Relaxed structures: P6/mmm LaCu2(10-10) on P42/mnm MgSb2O6(101)

6 cells of LaCu2(10-10) on 2 of MgSb2O6(101), with [2-42-3] along [010]; the film is strained by −0.9% and −1.7% in the plane and +1.6% along its normal. The learned potential PET-MAD placed the film on the substrate, for up to three pairs of terminations. DFT then relaxed up to 6 Å on each side of the interface, with the rest of the substrate held and the rest of the film rigid, and the same atoms of each slab alone.

The interface (48 Cu, 24 La, 20 Mg, 120 O and 40 Sb atoms), relaxed in r2SCAN+rVV10:
252
Lattice="-9.3006 0 0 -4.6503 -10.3565 0 0 0 48" pbc="T T F"
O -9.856 -10.164 6.523
O -5.206 -10.164 6.523
O -8.121 -6.665 6.696
O -3.471 -6.665 6.696
Mg -9.171 -8.305 6.942
Mg -4.521 -8.305 6.942
O -10.155 -2.504 7.897
O -5.505 -2.504 7.897
O -10.653 -7.688 8.107
O -6.002 -7.688 8.107
Sb -9.393 -0.708 8.099
Sb -4.743 -0.708 8.099
Sb -11.799 -5.965 8.151
Sb -7.149 -5.965 8.151
O -7.892 -4.189 8.175
O -3.241 -4.189 8.175
O -12.848 -9.43 8.268
O -8.198 -9.43 8.268
O -10.216 -5.274 9.161
O -5.566 -5.274 9.161
Sb -9.295 -3.501 9.381
Sb -4.645 -3.501 9.381
O -5.976 -0.062 9.45
O -1.326 -0.062 9.45
O -8.35 -1.715 9.485
O -3.7 -1.715 9.485
Sb -11.582 -8.7 9.554
Sb -6.932 -8.7 9.554
O -7.891 -6.958 9.666
O -3.241 -6.958 9.666
O -6.04 -2.936 10.733
O -1.389 -2.936 10.733
O -10.221 -8.062 10.809
O -5.57 -8.062 10.809
Mg -9.319 -6.231 10.878
Mg -4.669 -6.231 10.878
O -8.385 -4.416 10.932
O -3.735 -4.416 10.932
Mg -6.981 -1.113 10.876
Mg -2.33 -1.113 10.876
O -12.539 -9.626 11.014
O -7.889 -9.626 11.014
O -10.747 -5.613 12.15
O -6.097 -5.613 12.15
O -5.542 -0.443 12.168
O -0.891 -0.443 12.168
Sb -9.301 -9.013 12.258
Sb -4.65 -9.013 12.258
Sb -6.975 -3.835 12.258
Sb -2.325 -3.835 12.258
O -8.38 -7.267 12.411
O -3.729 -7.267 12.411
O -7.896 -2.089 12.411
O -3.246 -2.089 12.411
O -10.705 -8.351 13.497
O -6.055 -8.351 13.497
O -10.221 -3.173 13.497
O -5.571 -3.173 13.497
O -13.063 -10 13.748
O -8.412 -10 13.748
Sb -11.626 -6.606 13.65
Sb -6.975 -6.606 13.65
O -7.864 -4.821 13.748
O -3.213 -4.821 13.748
Sb -9.301 -1.427 13.65
Sb -4.65 -1.427 13.65
O -10.221 -6.006 14.921
O -5.571 -6.006 14.921
O -6.055 -0.828 14.921
O -1.404 -0.828 14.921
Mg -11.626 -9.354 15.032
Mg -6.975 -9.354 15.032
Mg -9.301 -4.176 15.032
Mg -4.65 -4.176 15.032
O -12.547 -7.524 15.142
O -7.896 -7.524 15.142
O -8.38 -2.346 15.142
O -3.729 -2.346 15.142
O -10.189 -8.709 16.315
O -5.539 -8.709 16.315
O -10.737 -3.531 16.315
O -6.087 -3.531 16.315
Sb -9.301 -6.925 16.413
Sb -4.65 -6.925 16.413
Sb -6.975 -1.747 16.413
Sb -2.325 -1.747 16.413
O -8.38 -5.179 16.566
O -3.729 -5.179 16.566
O -7.896 -0.001 16.566
O -3.246 -0.001 16.566
O -10.705 -6.263 17.652
O -6.055 -6.263 17.652
O -5.571 -1.085 17.652
O -0.921 -1.085 17.652
Sb -9.301 -9.696 17.805
Sb -4.65 -9.696 17.805
Sb -6.975 -4.517 17.805
Sb -2.325 -4.517 17.805
O -8.412 -7.912 17.903
O -3.762 -7.912 17.903
O -7.864 -2.733 17.903
O -3.213 -2.733 17.903
O -10.705 -9.096 19.076
O -6.055 -9.096 19.076
O -10.221 -3.918 19.076
O -5.571 -3.918 19.076
Mg -11.626 -7.266 19.187
Mg -6.975 -7.266 19.187
Mg -9.301 -2.088 19.187
Mg -4.65 -2.088 19.187
O -7.896 -5.436 19.298
O -3.246 -5.436 19.298
O -8.38 -0.258 19.298
O -3.729 -0.258 19.298
O -10.189 -6.621 20.471
O -5.539 -6.621 20.471
O -6.087 -1.443 20.471
O -1.437 -1.443 20.471
Sb -11.626 -10.015 20.568
Sb -6.975 -10.015 20.568
Sb -9.301 -4.837 20.568
Sb -4.65 -4.837 20.568
O -12.547 -8.269 20.721
O -7.896 -8.269 20.721
O -8.38 -3.091 20.721
O -3.729 -3.091 20.721
O -10.256 -9.333 21.833
O -5.598 -9.338 21.827
O -6.02 -4.162 21.831
Sb -9.29 -7.602 21.946
Sb -4.644 -7.603 21.946
O -10.685 -4.157 21.852
O -8.38 -5.829 22.029
O -3.754 -5.818 22.048
Sb -6.972 -2.426 21.953
Sb -2.344 -2.421 21.978
O -7.872 -0.65 22.045
O -3.237 -0.647 22.054
O -10.652 -6.938 23.238
O -0.929 -1.813 23.238
O -6.009 -7.015 23.264
O -5.633 -1.855 23.317
Mg -4.68 -10.325 23.355
O -8.384 -8.571 23.411
O -13.001 -8.53 23.404
Mg -6.897 -5.174 23.354
Mg -2.326 -5.13 23.366
O -7.927 -3.395 23.389
Mg -4.715 -0.014 23.369
O -3.269 -3.332 23.511
Sb -7.014 -7.971 24.687
Sb -11.631 -7.866 24.663
O -7.993 -6.224 24.683
Sb -9.194 -2.664 24.686
O -6.108 -9.722 24.759
O -10.739 -9.639 24.752
O -3.336 -6.152 24.776
Sb -4.665 -2.727 24.84
O -3.706 -1 24.839
O -8.256 -0.94 24.777
O -5.557 -4.507 24.889
O -10.315 -4.427 24.968
O -10.406 -7.121 26.04
O -1.128 -1.928 26.032
O -5.865 -7.217 26.082
O -8.223 -3.646 26.062
O -8.008 -8.773 26.224
O -12.615 -8.565 26.196
Sb -9.075 -5.614 26.151
O -5.887 -1.901 26.193
Sb -2.483 -0.336 26.238
Sb -7.15 -0.124 26.248
Sb -4.572 -5.727 26.253
O -3.716 -3.466 26.442
Mg -1.836 -3.578 26.692
Mg -6.935 -3.091 27.37
Cu -9.348 -8.681 27.741
Cu -11.582 -7.44 27.781
Cu -6.458 -7.907 28.017
Cu -7.514 -5.835 28.112
Cu -4.839 -0.813 28.093
Cu -8.899 -0.563 28.299
O -5.623 -9.677 28.406
O -6.083 -4.415 28.516
O -11.019 -3.905 28.608
O -8.161 -2.267 28.631
Cu -9.952 -5.629 28.842
Cu -11.313 -9.645 28.889
Cu -2.407 -0.732 28.949
Cu -4.245 -6.718 29.101
La -3.954 -3.616 29.16
Cu -8.411 -7.444 29.608
Cu -6.683 -1.532 29.772
La -9.595 -2.857 30.185
La -5.352 -9.05 30.54
La -6.731 -5.326 30.671
La -11.163 -7.426 30.785
La -4.487 -0.036 30.833
Cu -12.007 -10.354 31.58
Cu -4.266 -6.204 31.654
Cu -9.473 -5.314 31.691
Cu -2.071 -1.216 31.658
Cu -6.039 -2.63 31.805
Cu -8.217 -7.853 31.967
Cu -11.678 -5.327 32.942
Cu -3.877 -2.297 32.909
Cu -7.918 -3.745 32.983
Cu -9.349 -0.545 32.967
Cu -10.221 -9.018 33.133
Cu -6.129 -7.224 33.053
La -7.421 -9.866 34.304
La -12.847 -8.139 34.304
La -8.971 -6.413 34.304
La -5.096 -4.687 34.304
La -10.522 -2.961 34.304
La -6.646 -1.235 34.304
Cu -10.137 -9.004 35.553
Cu -6.261 -7.278 35.553
Cu -11.687 -5.552 35.553
Cu -7.811 -3.826 35.553
Cu -3.936 -2.1 35.553
Cu -9.361 -0.373 35.553
Cu -12.073 -9.866 36.824
Cu -8.198 -8.14 36.824
Cu -4.323 -6.414 36.824
Cu -9.748 -4.688 36.824
Cu -5.873 -2.962 36.824
Cu -1.998 -1.236 36.824
La -5.489 -9.007 38.035
La -10.914 -7.281 38.035
La -7.039 -5.554 38.035
La -3.164 -3.829 38.035
La -8.589 -2.102 38.035
La -4.714 -0.376 38.035
Cu -12.072 -9.868 39.322
Cu -8.197 -8.142 39.322
Cu -4.322 -6.416 39.322
Cu -9.747 -4.69 39.322
Cu -5.872 -2.964 39.322
Cu -1.997 -1.238 39.322
Cu -10.134 -9.008 40.632
Cu -6.259 -7.282 40.632
Cu -11.684 -5.556 40.632
Cu -7.809 -3.83 40.632
Cu -3.934 -2.104 40.632
Cu -9.359 -0.378 40.632
La -7.423 -9.872 41.579
La -12.849 -8.146 41.579
La -8.973 -6.42 41.579
La -5.098 -4.694 41.579
La -10.524 -2.967 41.579
La -6.648 -1.241 41.579

The strained slab of P6/mmm LaCu2(10-10) alone (48 Cu and 24 La atoms), relaxed in r2SCAN+rVV10:
72
Lattice="-9.3006 0 0 -4.6503 -10.3565 0 0 0 26.88" pbc="T T F"
Cu -4.986 -10.214 6.723
Cu -7.494 -9.574 6.705
Cu -5.862 -7.807 6.686
Cu -4.349 -1.103 6.705
Cu -10.029 -9.123 6.784
Cu -12.672 -8.377 6.775
Cu -11.875 -10.337 7.832
Cu -8.279 -7.631 7.81
Cu -2.098 -1.174 7.82
Cu -4.265 -6.473 7.908
Cu -9.501 -5.288 7.92
Cu -5.958 -2.341 7.974
La -3.186 -3.759 8.921
La -8.729 -2.194 9.024
La -6.84 -5.409 9.082
La -5.44 -8.989 9.192
La -11.021 -7.395 9.176
La -4.539 -0.172 9.307
Cu -12.031 -10.027 10.34
Cu -8.222 -7.86 10.344
Cu -4.308 -6.261 10.35
Cu -9.73 -4.738 10.285
Cu -5.885 -2.855 10.342
Cu -1.942 -1.344 10.311
Cu -10.145 -8.925 11.638
Cu -6.23 -7.175 11.598
Cu -11.686 -5.445 11.586
Cu -7.819 -3.783 11.575
Cu -3.879 -2.151 11.595
Cu -9.356 -0.429 11.592
La -7.412 -9.83 12.866
La -12.837 -8.104 12.866
La -8.962 -6.378 12.866
La -5.087 -4.652 12.866
La -10.512 -2.925 12.866
La -6.637 -1.2 12.866
Cu -10.127 -8.968 14.115
Cu -6.252 -7.242 14.115
Cu -11.677 -5.516 14.115
Cu -7.802 -3.79 14.115
Cu -3.927 -2.064 14.115
Cu -9.352 -0.338 14.115
Cu -12.064 -9.83 15.386
Cu -8.189 -8.104 15.386
Cu -4.314 -6.378 15.386
Cu -9.739 -4.652 15.386
Cu -5.864 -2.926 15.386
Cu -1.989 -1.2 15.386
La -5.479 -8.971 16.597
La -10.905 -7.245 16.597
La -7.029 -5.519 16.597
La -3.154 -3.793 16.597
La -8.58 -2.067 16.597
La -4.704 -0.341 16.597
Cu -12.063 -9.832 17.884
Cu -8.188 -8.106 17.884
Cu -4.312 -6.38 17.884
Cu -9.738 -4.654 17.884
Cu -5.863 -2.928 17.884
Cu -1.987 -1.202 17.884
Cu -10.125 -8.973 19.194
Cu -6.249 -7.247 19.194
Cu -11.675 -5.521 19.194
Cu -7.8 -3.794 19.194
Cu -3.924 -2.068 19.194
Cu -9.35 -0.342 19.194
La -7.414 -9.836 20.141
La -12.839 -8.11 20.141
La -8.964 -6.384 20.141
La -5.089 -4.658 20.141
La -10.514 -2.932 20.141
La -6.639 -1.206 20.141
